Relaxed structures from a DFT study of a regular Si-Si bond near the interface of Si4O5N2 on Si(001)

They can include metastable forms and reference structures, such as a clean host or a free molecule. Learned potentials proposed many of the starting structures, and made any amorphous part.

A reaction's end (H7N22O54Si154, charge +1), relaxed in r2SCAN:
237
Lattice="11.5491 0 0 0 11.5491 0 -0.5436 -0.5228 28.8671" pbc="T T T"
O 10.92 7.288 0.165
O 0.397 11.346 0.284
O 3.306 11.326 0.319
Si 10.304 11.417 0.503
Si 9.342 3.829 0.618
O 5.166 6.003 0.551
Si 4.567 7.527 0.638
Si 4.945 11.236 0.627
Si 2.154 3.547 0.695
Si 5.164 3.226 0.913
Si 9.483 7.455 1.016
Si 2.268 7.572 1.004
Si 1.843 11.337 1.113
Si 9.574 1.772 1.838
O 5.555 8.04 1.825
Si 5.472 5.231 2.043
Si 1.776 5.523 2.033
Si 9.558 9.583 1.968
Si 5.487 1.399 2.189
Si 1.82 1.8 2.248
Si 9.385 5.523 2.241
Si 5.538 9.635 2.281
Si 1.819 9.41 2.371
Si 7.595 1.708 3.287
Si 11.351 1.841 3.444
Si 7.392 5.593 3.423
Si 7.617 9.639 3.391
Si 3.643 5.555 3.502
Si 11.4 5.558 3.452
Si 11.344 9.447 3.519
Si 3.679 1.708 3.653
Si 3.689 9.554 3.733
Si 7.495 3.641 4.747
Si 7.495 7.6 4.71
Si 7.582 -0.086 4.831
Si 11.355 7.498 4.827
Si 11.364 11.43 4.802
Si 3.699 3.681 4.919
Si 11.377 3.696 4.875
Si 3.697 7.506 4.876
Si 3.635 11.425 5.062
Si 9.403 7.523 6.145
Si 1.747 3.679 6.245
Si 5.641 3.665 6.224
Si 9.413 3.693 6.176
Si 1.736 7.526 6.195
Si 5.638 7.547 6.189
Si 5.654 11.416 6.229
Si 9.475 11.427 6.206
Si 1.666 11.421 6.269
Si 1.708 9.463 7.549
Si 9.44 9.467 7.522
Si 1.726 1.774 7.619
Si 5.623 1.758 7.599
Si 9.452 1.783 7.578
Si 1.745 5.623 7.587
Si 5.647 5.62 7.559
Si 9.417 5.623 7.551
Si 5.615 9.472 7.559
Si 3.679 1.748 8.928
Si 7.534 1.753 8.95
Si 3.697 5.629 8.924
Si 11.353 5.626 8.934
Si 3.648 9.489 8.88
Si 7.534 9.482 8.919
Si 11.355 9.476 8.913
Si 11.364 1.774 8.963
Si 7.531 5.625 8.957
Si -0.175 -0.166 10.316
Si 3.659 -0.172 10.29
Si 7.522 -0.165 10.326
Si -0.176 3.691 10.3
Si 3.685 3.673 10.267
Si 7.52 3.677 10.282
Si -0.175 7.58 10.282
Si 3.66 7.591 10.262
Si 7.529 7.577 10.289
Si 9.436 3.642 11.622
Si 1.771 3.656 11.64
Si 5.597 3.683 11.636
Si 9.461 7.604 11.636
Si 5.582 7.658 11.618
Si 1.763 -0.173 11.691
Si 5.564 -0.162 11.668
Si 9.455 -0.157 11.687
Si 1.747 7.557 11.661
Si 9.479 5.611 12.847
Si 5.536 5.693 12.854
Si 5.562 1.756 13.023
Si 1.755 5.585 12.967
Si 1.746 1.754 13.064
Si 9.443 1.759 13.06
Si 1.804 9.461 13.084
Si 5.615 9.523 13.117
Si 9.448 9.493 13.08
Si 7.515 5.774 14.047
Si -0.214 5.437 14.253
Si 3.692 5.672 14.314
Si -0.184 1.709 14.444
Si 7.479 1.724 14.386
Si 3.673 1.812 14.443
Si -0.152 9.421 14.402
Si 3.712 9.46 14.532
Si 7.556 9.626 14.519
Si 7.326 3.858 15.29
Si -0.125 7.365 15.529
Si 7.526 7.55 15.593
Si -0.182 -0.236 15.813
Si 3.737 -0.101 15.824
Si -0.264 3.613 15.839
Si 3.61 3.807 15.753
Si 3.73 7.475 15.876
Si 7.623 -0.014 16.062
Si 9.067 3.859 16.75
Si 5.621 4.447 16.804
Si 9.486 7.086 16.773
Si 5.775 6.8 16.948
Si 1.682 6.882 16.932
Si 1.749 0.177 17.03
H 1.732 1.676 17.047
Si 1.7 4.375 17.068
Si 5.584 -0.042 17.317
N 9.285 5.43 17.412
Si 9.682 -0.037 17.478
O 8.306 2.762 17.786
O 1.37 7.846 18.236
O 5.364 10.113 18.223
N 5.655 1.345 18.437
O 6.04 3.958 18.353
N 9.773 7.635 18.415
O 10.244 1.121 18.535
O 6.272 6.978 18.51
O 9.476 10.239 18.467
Si 6.903 2.605 18.611
O 1.976 3.717 18.557
Si 9.699 6.008 18.944
Si 1.844 -0.052 19.365
Si 9.386 8.937 19.419
O 11.128 5.44 19.461
N 3.559 -0.102 19.629
O 3.414 8.668 19.578
Si 4.427 9.94 19.563
Si 1.805 8.376 19.692
Si 4.542 1.322 19.793
Si 7.131 7.065 19.881
Si 10.867 1.326 20.037
N 1.045 1.49 19.96
Si 1.919 3.042 20.032
N 7.797 8.666 20.012
O 7.403 2.331 20.119
N 8.48 5.927 20.123
N 1.183 9.993 20.062
N 3.485 2.531 20.573
O 1.352 7.103 20.687
O 7.561 -0.294 20.801
Si 0.445 5.702 20.813
O 10.364 9.026 20.768
O 5.413 9.707 20.827
O 10.6 0.001 20.918
O 10.145 2.508 20.895
H 6.147 6.838 20.941
O 1.323 4.296 20.983
Si 7.02 9.752 21.062
Si 7.049 1.19 21.236
Si -0.111 10.197 21.178
N 5.369 1.162 21.352
Si 9.01 5.645 21.722
N 10.744 5.873 22.028
H 2.897 0.54 22.106
Si 3.881 1.625 22.066
O 8.617 4.161 22.233
Si 9.249 2.676 22.257
O 7.997 1.653 22.463
O 8.099 6.684 22.575
O 7.34 9.285 22.602
O 0.526 10.373 22.677
Si 7.241 7.832 23.303
O 5.645 7.46 23.351
O 3.957 2.064 23.648
O 10.174 2.462 23.561
H 1.265 4.745 23.718
Si 10.958 6.168 23.708
O 10.793 7.75 24.081
Si 0.989 10.899 24.158
H 7.064 4.449 24.272
N 0.859 5.464 24.303
O 3.219 8.127 24.325
O 2.492 -0.042 24.379
O 9.656 5.534 24.468
O 0.039 0.56 24.636
Si 4.704 7.566 24.655
Si 3.599 1.029 24.884
Si 10.478 1.684 24.935
N 7.829 7.754 24.918
N 0.872 9.497 25.133
N 7.123 4.94 25.156
O 4.601 6.057 25.332
Si 8.402 6.104 25.313
Si 10.902 8.764 25.348
O 4.91 0.217 25.366
O 9.781 9.922 25.448
Si 2.189 8.516 25.543
O 9.2 0.944 25.607
N 5.381 8.636 25.818
O 11.004 2.796 25.977
Si 1.332 5.559 25.955
Si 7.066 8.854 26.026
N 7.272 10.578 26.018
O 3.155 1.958 26.149
Si 5.771 5.256 26.114
O 1.825 7.076 26.206
Si 8.902 11.037 26.247
O 2.457 4.463 26.404
Si 5.911 -0.082 26.62
O 10.891 7.924 26.727
O 2.957 9.383 26.659
N 8.874 6.169 26.942
N 0 5.262 27.006
Si 3.292 3.263 27.084
N 5.037 3.901 27.072
O 6.393 1.374 27.192
Si 4.453 9.11 27.172
Si -0.397 3.621 27.347
O 6.314 6.099 27.385
Si 10.465 6.521 27.429
O 7.476 8.421 27.546
O 9.208 11.042 27.844
H 4.88 4.539 27.903
N 5.098 10.556 27.873
Si 7.657 6.844 27.951
Si 6.096 2.702 28.059
O 0.758 2.853 28.175
O 4.381 7.883 28.208
O 9.9 3.581 28.335
O 7.444 3.415 28.54
H 1.217 7.29 28.511
N 3.171 2.962 28.784

A reaction's end (H7N22O54Si154, charge +1), relaxed in r2SCAN:
237
Lattice="11.5491 0 0 0 11.5491 0 -0.5436 -0.5228 28.8671" pbc="T T T"
O 10.912 7.284 0.165
O 0.361 11.364 0.245
O 3.286 11.332 0.294
Si 10.274 11.445 0.498
Si 9.339 3.857 0.624
O 5.156 6.011 0.598
Si 4.918 11.241 0.63
Si 2.179 3.557 0.652
Si 4.564 7.519 0.654
Si 5.162 3.285 0.884
Si 9.47 7.453 1.004
Si 2.261 7.58 1
Si 1.815 11.351 1.081
Si 9.56 1.796 1.847
O 5.542 8.065 1.837
Si 9.534 9.591 1.949
Si 1.776 5.524 2.016
Si 5.483 1.437 2.143
Si 5.463 5.252 2.067
Si 1.819 1.817 2.216
Si 9.366 5.541 2.255
Si 1.796 9.426 2.349
Si 5.514 9.655 2.29
Si 7.575 1.724 3.282
Si 11.357 1.858 3.431
Si 7.379 5.61 3.441
Si 11.399 5.564 3.438
Si 7.601 9.658 3.386
Si 3.625 5.562 3.512
Si 11.326 9.462 3.501
Si 3.676 1.721 3.624
Si 3.659 9.571 3.726
Si 7.485 7.621 4.714
Si 7.573 -0.069 4.826
Si 7.485 3.653 4.751
Si 11.344 7.509 4.812
Si 11.355 11.443 4.789
Si 3.685 3.684 4.915
Si 11.37 3.708 4.869
Si 3.679 7.521 4.872
Si 3.629 11.446 5.048
Si 9.398 7.538 6.14
Si 9.469 -0.106 6.198
Si 1.737 3.685 6.244
Si 5.627 3.673 6.222
Si 9.407 3.702 6.173
Si 1.722 7.541 6.19
Si 5.622 7.564 6.185
Si 5.644 11.428 6.223
Si 1.659 -0.112 6.259
Si 9.41 5.634 7.544
Si 1.701 9.479 7.542
Si 9.436 9.481 7.517
Si 1.715 1.783 7.618
Si 5.614 1.768 7.598
Si 9.446 1.794 7.577
Si 1.735 5.634 7.58
Si 5.636 5.632 7.553
Si 5.606 9.486 7.557
Si 3.67 1.757 8.927
Si 7.527 1.762 8.947
Si 3.688 5.639 8.919
Si 11.346 5.636 8.93
Si 3.64 9.501 8.878
Si 7.528 9.494 8.913
Si 11.35 9.489 8.91
Si 11.356 1.783 8.965
Si 7.522 5.635 8.95
Si -0.181 -0.157 10.318
Si 3.653 -0.163 10.29
Si 7.517 -0.156 10.324
Si -0.182 3.701 10.299
Si 3.678 3.683 10.264
Si 7.514 3.687 10.278
Si -0.18 7.59 10.277
Si 3.654 7.601 10.259
Si 7.524 7.587 10.283
Si 9.43 3.649 11.621
Si 1.765 3.664 11.64
Si 5.591 3.691 11.633
Si 9.456 7.611 11.632
Si 5.577 7.665 11.614
Si 1.758 -0.166 11.692
Si 5.559 -0.155 11.667
Si 9.449 -0.15 11.687
Si 1.742 7.564 11.659
Si 9.475 5.619 12.847
Si 5.533 5.701 12.853
Si 5.559 1.764 13.021
Si 1.751 5.592 12.967
Si 1.743 1.761 13.064
Si 9.438 1.765 13.06
Si 1.801 9.467 13.084
Si 5.611 9.529 13.115
Si 9.444 9.499 13.079
Si 7.511 5.779 14.049
Si -0.218 5.442 14.253
Si 3.69 5.678 14.314
Si -0.187 1.713 14.445
Si 7.476 1.729 14.387
Si 3.671 1.817 14.443
Si -0.155 9.424 14.401
Si 3.71 9.464 14.533
Si 7.552 9.629 14.519
Si 7.324 3.863 15.293
Si -0.127 7.369 15.53
Si 7.525 7.554 15.597
Si -0.184 -0.235 15.813
Si 3.737 -0.096 15.824
Si -0.266 3.617 15.84
Si 3.61 3.813 15.753
Si 3.731 7.479 15.879
Si 7.621 -0.011 16.062
Si 9.066 3.862 16.753
Si 5.62 4.448 16.809
Si 9.485 7.091 16.777
Si 1.681 6.885 16.933
Si 1.748 0.176 17.03
H 1.729 1.675 17.049
Si 5.776 6.802 16.953
Si 1.7 4.378 17.068
Si 5.583 -0.041 17.32
N 9.286 5.434 17.412
Si 9.681 -0.041 17.479
O 8.306 2.766 17.792
O 1.366 7.849 18.237
O 5.366 10.112 18.223
N 5.657 1.343 18.444
O 6.039 3.956 18.357
N 9.775 7.637 18.421
O 10.246 1.118 18.532
O 6.278 6.979 18.514
O 9.473 10.239 18.474
Si 6.904 2.604 18.617
O 1.98 3.715 18.555
Si 9.704 6.008 18.945
Si 1.847 -0.054 19.366
Si 9.389 8.938 19.428
O 11.134 5.439 19.459
N 3.562 -0.104 19.632
O 3.415 8.666 19.573
Si 4.428 9.938 19.562
Si 1.806 8.376 19.693
Si 4.544 1.319 19.801
Si 7.137 7.059 19.886
Si 10.871 1.325 20.032
N 1.049 1.488 19.958
Si 1.924 3.04 20.031
N 7.802 8.661 20.024
O 7.404 2.324 20.125
N 8.487 5.92 20.124
N 1.187 9.992 20.068
N 3.486 2.528 20.576
O 1.357 7.102 20.687
O 7.558 -0.302 20.819
Si 0.45 5.7 20.812
O 10.369 9.031 20.777
O 5.411 9.701 20.827
O 10.604 0.003 20.92
O 10.147 2.509 20.885
H 6.152 6.829 20.944
O 1.329 4.295 20.981
Si 7.016 9.742 21.073
Si 7.049 1.185 21.245
Si -0.104 10.201 21.186
N 5.368 1.161 21.364
Si 9.019 5.637 21.722
N 10.753 5.864 22.028
H 2.894 0.539 22.111
Si 3.876 1.626 22.074
O 8.629 4.153 22.235
Si 9.259 2.67 22.252
O 8.006 1.649 22.466
O 8.11 6.679 22.571
O 7.321 9.268 22.613
O 0.536 10.391 22.685
Si 7.237 7.808 23.306
O 5.648 7.419 23.364
O 10.197 2.441 23.545
O 3.937 2.077 23.652
H 1.33 4.788 23.702
Si 10.968 6.149 23.712
O 10.804 7.736 24.079
Si 1.013 10.899 24.17
H 7.078 4.395 24.304
N 0.868 5.451 24.311
O 3.23 8.09 24.332
O 2.529 -0.062 24.398
O 9.665 5.52 24.47
O 0.064 0.559 24.669
Si 4.709 7.51 24.673
Si 3.562 1.084 24.914
Si 10.482 1.675 24.928
N 7.838 7.734 24.917
N 0.886 9.487 25.129
N 7.122 4.933 25.159
Si 8.398 6.073 25.312
Si 10.925 8.739 25.348
O 4.611 6.026 25.369
O 4.939 0.386 25.46
Si 2.201 8.501 25.539
O 9.803 9.9 25.466
O 9.181 0.914 25.555
N 5.378 8.624 25.814
O 10.936 2.786 25.997
Si 1.352 5.552 25.962
Si 7.064 8.801 26.026
N 7.274 10.537 26.007
O 3.004 1.974 26.142
Si 5.746 5.142 26.146
O 1.815 7.08 26.215
Si 8.908 11.012 26.213
O 2.499 4.498 26.412
Si 5.904 -0.173 26.618
O 10.89 7.912 26.731
O 2.965 9.373 26.657
N 5.104 3.657 26.794
N 8.873 6.148 26.942
Si 3.383 3.294 27.034
N 0.008 5.255 27.002
Si 4.45 9.071 27.177
O 6.592 1.26 27.362
Si -0.394 3.621 27.353
O 6.304 6.001 27.418
Si 10.463 6.506 27.428
O 7.447 8.371 27.549
H 7.471 1.059 27.745
O 9.121 -0.4 27.839
Si 7.632 6.783 27.95
N 5.095 10.528 27.877
Si 6.045 2.88 28.01
O 0.751 2.83 28.162
O 4.391 7.859 28.215
O 9.931 3.619 28.383
O 7.49 3.388 28.461
H 1.212 7.293 28.506
N 3.191 2.988 28.744

A reaction's end (H7N22O54Si154, charge +1), relaxed in r2SCAN:
237
Lattice="11.5491 0 0 0 11.5491 0 -0.5436 -0.5228 28.8671" pbc="T T T"
H 5.98 2.663 -0.001
O 10.921 7.295 0.163
O 0.398 11.373 0.278
O 3.311 11.351 0.303
Si 10.303 11.421 0.482
Si 9.306 3.836 0.57
O 5.162 6.049 0.573
Si 4.572 7.563 0.632
Si 4.95 11.271 0.601
Si 2.142 3.585 0.682
Si 5.008 3.312 1.04
Si 9.48 7.469 1.004
Si 2.271 7.608 0.992
Si 1.848 11.367 1.099
Si 9.556 1.786 1.806
O 5.539 8.083 1.84
Si 5.502 5.326 2.044
Si 1.785 5.558 2.024
Si 9.563 9.596 1.959
Si 5.461 1.424 2.203
Si 1.82 1.832 2.239
Si 9.399 5.528 2.211
Si 5.541 9.68 2.278
Si 1.821 9.442 2.362
Si 7.586 1.737 3.278
Si 11.339 1.861 3.42
Si 7.425 5.613 3.425
Si 11.406 5.572 3.437
Si 7.623 9.665 3.382
Si 3.645 5.57 3.505
Si 11.346 9.466 3.511
Si 3.655 1.726 3.672
Si 3.688 9.583 3.726
Si 7.493 3.66 4.746
Si 7.504 7.626 4.705
Si 7.578 -0.062 4.822
Si 11.355 7.513 4.814
Si 11.358 11.451 4.789
Si 3.694 3.702 4.928
Si 11.374 3.711 4.861
Si 3.7 7.531 4.869
Si 3.628 11.438 5.074
Si 9.409 7.542 6.141
Si 9.472 -0.1 6.198
Si 1.738 3.692 6.245
Si 5.64 3.681 6.225
Si 9.415 3.711 6.171
Si 1.735 7.54 6.186
Si 5.641 7.562 6.181
Si 5.654 11.432 6.227
Si 1.654 -0.112 6.269
Si 9.417 5.639 7.546
Si 1.704 9.475 7.544
Si 9.44 9.485 7.516
Si 1.722 1.788 7.619
Si 5.623 1.773 7.599
Si 9.452 1.799 7.575
Si 1.742 5.638 7.583
Si 5.646 5.637 7.557
Si 5.615 9.486 7.555
Si 3.677 1.759 8.927
Si 7.534 1.766 8.948
Si 3.695 5.64 8.92
Si 11.351 5.64 8.932
Si 3.646 9.499 8.875
Si 7.534 9.494 8.915
Si 11.352 9.488 8.911
Si 11.361 1.786 8.964
Si 7.531 5.638 8.954
Si -0.176 -0.156 10.316
Si 3.658 -0.164 10.287
Si 7.521 -0.154 10.324
Si -0.177 3.703 10.299
Si 3.683 3.684 10.265
Si 7.519 3.688 10.28
Si -0.178 7.592 10.281
Si 3.658 7.601 10.259
Si 7.529 7.588 10.286
Si 9.434 3.65 11.622
Si 1.769 3.664 11.64
Si 5.596 3.691 11.634
Si 9.459 7.611 11.636
Si 5.581 7.665 11.615
Si 1.762 -0.166 11.69
Si 5.563 -0.155 11.666
Si 9.454 -0.15 11.686
Si 1.746 7.564 11.66
Si 9.477 5.618 12.848
Si 5.535 5.7 12.853
Si 5.561 1.763 13.021
Si 1.753 5.591 12.967
Si 1.745 1.76 13.063
Si 9.441 1.765 13.06
Si 1.803 9.467 13.083
Si 5.613 9.528 13.116
Si 9.446 9.499 13.08
Si 7.512 5.777 14.05
Si -0.217 5.44 14.253
Si 3.691 5.676 14.314
Si -0.185 1.711 14.444
Si 7.477 1.727 14.386
Si 3.673 1.816 14.442
Si -0.153 9.423 14.402
Si 3.711 9.463 14.533
Si 7.553 9.629 14.52
Si 7.323 3.86 15.293
Si -0.128 7.367 15.529
Si 7.524 7.552 15.596
Si -0.185 -0.236 15.813
Si 3.736 -0.097 15.823
Si -0.268 3.614 15.839
Si 3.609 3.81 15.752
Si 3.729 7.477 15.878
Si 7.618 -0.012 16.063
Si 9.064 3.858 16.754
Si 5.619 4.446 16.809
Si 9.483 7.086 16.776
Si 1.68 6.88 16.931
Si 1.747 0.177 17.029
H 1.728 1.676 17.044
Si 5.774 6.8 16.953
Si 1.698 4.372 17.068
Si 5.579 -0.042 17.322
N 9.284 5.429 17.412
Si 9.678 -0.041 17.48
O 8.302 2.761 17.791
O 1.363 7.838 18.236
O 5.36 10.109 18.22
N 5.651 1.34 18.445
O 6.038 3.953 18.356
N 9.77 7.633 18.417
O 10.242 1.114 18.536
O 6.274 6.974 18.513
O 9.466 10.234 18.468
Si 6.9 2.599 18.619
O 1.976 3.711 18.555
Si 9.699 6.005 18.946
Si 1.843 -0.057 19.364
Si 9.382 8.934 19.424
O 11.128 5.438 19.462
N 3.557 -0.108 19.631
O 3.41 8.661 19.57
Si 4.423 9.934 19.561
Si 1.802 8.369 19.691
Si 4.538 1.316 19.805
Si 7.131 7.057 19.886
Si 10.867 1.318 20.038
N 1.044 1.484 19.956
Si 1.918 3.036 20.032
N 7.795 8.659 20.019
O 7.4 2.318 20.125
N 8.481 5.919 20.123
N 1.18 9.986 20.053
N 3.48 2.525 20.577
O 1.349 7.098 20.688
O 7.551 -0.307 20.818
Si 0.443 5.695 20.818
O 10.364 9.021 20.768
O 5.406 9.696 20.825
O 10.604 -0.006 20.923
O 10.141 2.499 20.89
H 6.144 6.827 20.943
O 1.322 4.29 20.981
Si 7.011 9.738 21.073
Si 7.042 1.18 21.247
Si -0.107 10.188 21.177
N 5.361 1.159 21.366
Si 9.01 5.631 21.724
N 10.744 5.853 22.034
H 2.891 0.533 22.107
Si 3.869 1.624 22.079
O 8.614 4.147 22.229
Si 9.249 2.666 22.256
O 7.998 1.642 22.469
O 8.098 6.669 22.573
O 7.315 9.259 22.61
O 0.545 10.352 22.669
Si 7.23 7.802 23.309
O 5.64 7.412 23.369
O 10.182 2.454 23.552
O 3.919 2.075 23.656
H 1.285 4.742 23.73
Si 10.956 6.141 23.719
O 10.796 7.727 24.075
Si 1.01 10.879 24.152
N 0.859 5.446 24.32
O 3.223 8.097 24.337
O 2.513 -0.067 24.386
H 7.038 4.398 24.35
O 9.649 5.513 24.479
O 0.058 0.544 24.61
Si 4.704 7.53 24.679
Si 3.576 1.047 24.906
Si 10.504 1.67 24.919
N 7.831 7.729 24.918
N 0.882 9.478 25.126
N 7.107 4.929 25.21
Si 8.388 6.078 25.325
Si 10.912 8.746 25.334
O 4.927 0.277 25.369
O 4.591 6.048 25.388
O 9.8 9.911 25.42
Si 2.196 8.5 25.549
O 9.227 0.932 25.598
N 5.383 8.639 25.81
O 11.051 2.777 25.954
Si 1.344 5.545 25.971
Si 7.071 8.828 26.016
N 7.294 10.544 25.975
O 3.075 1.939 26.175
Si 5.727 5.195 26.183
O 1.82 7.07 26.225
Si 8.919 11.018 26.22
O 2.478 4.468 26.426
Si 5.959 -0.09 26.571
O 10.884 7.915 26.72
O 2.962 9.385 26.656
N 5.091 3.705 26.835
Si 3.389 3.284 27.046
N -0.007 5.251 27.011
N 8.864 6.161 26.954
O 6.605 1.323 27.113
Si 4.465 9.137 27.158
Si -0.42 3.609 27.325
O 6.292 6.061 27.436
Si 10.458 6.516 27.425
O 7.459 8.404 27.543
Si 6.212 2.761 27.696
N 5.114 10.599 27.848
O 9.214 11.013 27.821
Si 7.633 6.826 27.955
O 0.684 2.851 28.226
O 9.799 3.533 28.216
O 4.41 7.941 28.227
H 1.202 7.322 28.507
O 7.346 3.456 28.569
N 3.173 3 28.77

A reaction's end (H7N22O54Si154, charge +1), relaxed in r2SCAN:
237
Lattice="11.5491 0 0 0 11.5491 0 -0.5436 -0.5228 28.8671" pbc="T T T"
O 10.916 7.291 0.165
O 0.402 11.378 0.293
O 3.314 11.427 0.317
Si 10.304 11.425 0.497
Si 9.306 3.845 0.57
O 5 5.971 0.554
Si 4.525 7.528 0.609
Si 4.959 11.232 0.626
Si 2.112 3.611 0.741
Si 5.286 3.243 0.892
Si 9.473 7.459 1.006
Si 2.24 7.641 0.99
Si 1.846 11.387 1.118
Si 9.56 1.79 1.812
O 5.539 8.021 1.791
Si 5.418 5.253 2.024
Si 1.793 5.596 2.045
Si 9.557 9.588 1.958
Si 5.516 1.406 2.176
Si 9.371 5.522 2.218
Si 1.817 1.84 2.273
Si 5.529 9.61 2.268
Si 1.818 9.456 2.378
Si 7.607 1.708 3.289
Si 11.329 1.859 3.436
Si 7.372 5.594 3.393
Si 11.385 5.557 3.435
Si 7.611 9.636 3.376
Si 3.639 5.561 3.532
Si 11.337 9.466 3.513
Si 3.702 1.724 3.643
Si 3.693 9.553 3.733
Si 7.487 3.65 4.734
Si 7.488 7.596 4.695
Si 11.355 7.505 4.81
Si 11.357 11.444 4.797
Si 7.58 11.458 4.823
Si 3.694 3.68 4.931
Si 11.371 3.706 4.872
Si 3.694 7.515 4.889
Si 3.643 11.435 5.05
Si 9.401 7.525 6.13
Si 1.738 3.678 6.248
Si 5.642 3.672 6.224
Si 9.403 3.704 6.168
Si 1.728 7.53 6.194
Si 5.641 7.553 6.189
Si 5.656 11.422 6.226
Si 9.47 11.431 6.202
Si 1.668 11.429 6.256
Si 9.414 5.63 7.545
Si 1.705 9.471 7.541
Si 9.439 9.468 7.514
Si 1.721 1.774 7.618
Si 5.623 1.763 7.598
Si 9.445 1.79 7.571
Si 1.741 5.625 7.586
Si 5.646 5.626 7.559
Si 5.615 9.478 7.557
Si 3.677 1.751 8.926
Si 7.532 1.758 8.948
Si 3.695 5.632 8.921
Si 11.35 5.629 8.931
Si 3.646 9.492 8.875
Si 7.535 9.486 8.915
Si 11.353 9.479 8.907
Si 11.358 1.775 8.959
Si 7.53 5.631 8.956
Si -0.18 -0.165 10.313
Si 3.657 -0.171 10.287
Si 7.522 -0.162 10.323
Si -0.179 3.692 10.296
Si 3.683 3.676 10.265
Si 7.519 3.681 10.28
Si -0.176 7.583 10.278
Si 3.658 7.595 10.26
Si 7.528 7.582 10.287
Si 9.434 3.643 11.621
Si 1.768 3.657 11.638
Si 5.595 3.685 11.633
Si 9.46 7.606 11.634
Si 5.58 7.66 11.615
Si 1.76 -0.172 11.688
Si 5.563 -0.162 11.666
Si 9.453 -0.156 11.686
Si 1.746 7.558 11.659
Si 9.478 5.613 12.845
Si 5.534 5.695 12.852
Si 5.562 1.758 13.02
Si 1.753 5.585 12.966
Si 1.744 1.754 13.061
Si 9.441 1.76 13.059
Si 1.802 9.462 13.083
Si 5.613 9.524 13.116
Si 9.447 9.494 13.079
Si 7.513 5.775 14.046
Si -0.216 5.437 14.251
Si 3.691 5.672 14.313
Si -0.185 1.708 14.443
Si 7.478 1.724 14.385
Si 3.672 1.812 14.44
Si -0.154 9.42 14.403
Si 3.711 9.46 14.532
Si 7.554 9.624 14.519
Si 7.326 3.858 15.29
Si -0.127 7.363 15.529
Si 7.525 7.548 15.595
Si -0.185 -0.237 15.814
Si 3.736 -0.101 15.821
Si -0.265 3.612 15.838
Si 3.61 3.806 15.752
Si 3.73 7.473 15.877
Si 7.622 -0.015 16.061
Si 9.066 3.857 16.75
Si 5.622 4.443 16.806
Si 9.484 7.083 16.776
Si 1.681 6.879 16.931
Si 1.747 0.176 17.029
H 1.73 1.675 17.043
Si 5.775 6.797 16.953
Si 1.7 4.372 17.067
Si 5.582 -0.044 17.316
N 9.285 5.427 17.413
Si 9.68 -0.039 17.482
O 8.306 2.758 17.784
O 1.364 7.841 18.234
O 5.363 10.108 18.216
N 5.655 1.34 18.436
O 6.043 3.952 18.353
N 9.769 7.632 18.416
O 10.242 1.117 18.538
O 6.274 6.972 18.513
O 9.47 10.235 18.467
Si 6.905 2.598 18.613
O 1.977 3.712 18.555
Si 9.698 6.004 18.947
Si 1.844 -0.055 19.363
Si 9.382 8.933 19.422
O 11.128 5.437 19.462
N 3.56 -0.106 19.624
O 3.412 8.664 19.568
Si 4.425 9.935 19.557
Si 1.803 8.372 19.69
Si 4.543 1.317 19.794
Si 7.132 7.058 19.887
Si 10.868 1.322 20.041
N 1.046 1.486 19.959
Si 1.921 3.037 20.032
N 7.795 8.66 20.018
O 7.409 2.317 20.118
N 8.482 5.92 20.126
N 1.182 9.988 20.057
N 3.486 2.526 20.572
O 1.352 7.1 20.686
O 7.559 -0.306 20.814
Si 0.445 5.698 20.815
O 10.365 9.021 20.767
O 5.408 9.701 20.822
O 10.602 -0.006 20.919
O 10.15 2.502 20.902
H 6.145 6.829 20.945
O 1.326 4.293 20.981
Si 7.012 9.741 21.07
Si 7.051 1.182 21.241
Si -0.109 10.19 21.176
N 5.37 1.157 21.352
Si 9.012 5.639 21.728
N 10.748 5.863 22.033
H 2.896 0.532 22.098
Si 3.88 1.617 22.067
O 8.622 4.154 22.236
Si 9.254 2.672 22.266
O 8.003 1.646 22.465
O 8.104 6.682 22.576
O 7.313 9.267 22.609
O 0.533 10.362 22.671
Si 7.232 7.813 23.315
O 5.645 7.413 23.372
O 3.951 2.052 23.648
O 10.179 2.462 23.57
H 1.323 4.802 23.71
Si 10.958 6.162 23.715
O 10.794 7.748 24.069
Si 1.003 10.886 24.151
H 7.05 4.417 24.336
N 0.863 5.467 24.318
O 3.224 8.091 24.341
O 2.517 -0.078 24.367
O 9.659 5.534 24.482
O 0.064 0.559 24.625
Si 4.708 7.52 24.683
Si 3.59 1.022 24.887
Si 10.499 1.677 24.937
N 7.838 7.754 24.923
N 0.876 9.488 25.128
N 7.111 4.96 25.187
Si 8.39 6.096 25.32
Si 10.902 8.76 25.336
O 4.916 0.268 25.422
O 4.599 6.04 25.394
O 9.79 9.925 25.428
Si 2.195 8.513 25.544
O 9.221 0.939 25.61
N 5.382 8.634 25.81
O 11.043 2.776 25.987
Si 1.338 5.573 25.967
Si 7.065 8.841 26.028
N 7.279 10.565 26.022
O 3.041 1.947 26.123
Si 5.744 5.177 26.183
O 1.819 7.089 26.235
Si 8.909 11.029 26.238
O 2.475 4.495 26.439
Si 5.939 -0.081 26.649
O 10.877 7.923 26.718
O 2.959 9.401 26.651
N 5.096 3.697 26.819
Si 3.428 3.304 26.928
N -0.002 5.267 27.007
N 8.862 6.165 26.952
Si 4.455 9.107 27.158
O 6.475 1.31 27.297
Si -0.394 3.628 27.342
Si 10.451 6.524 27.425
O 6.288 6.034 27.458
O 7.443 8.393 27.552
O 9.227 11.02 27.834
Si 6.095 2.76 27.933
N 5.102 10.541 27.88
Si 7.627 6.813 27.958
O 0.743 2.881 28.224
O 4.364 7.876 28.186
O 9.895 3.579 28.316
H 2.996 1.747 28.542
O 7.439 3.462 28.473
H 1.164 7.343 28.507
N 3.175 2.748 28.714
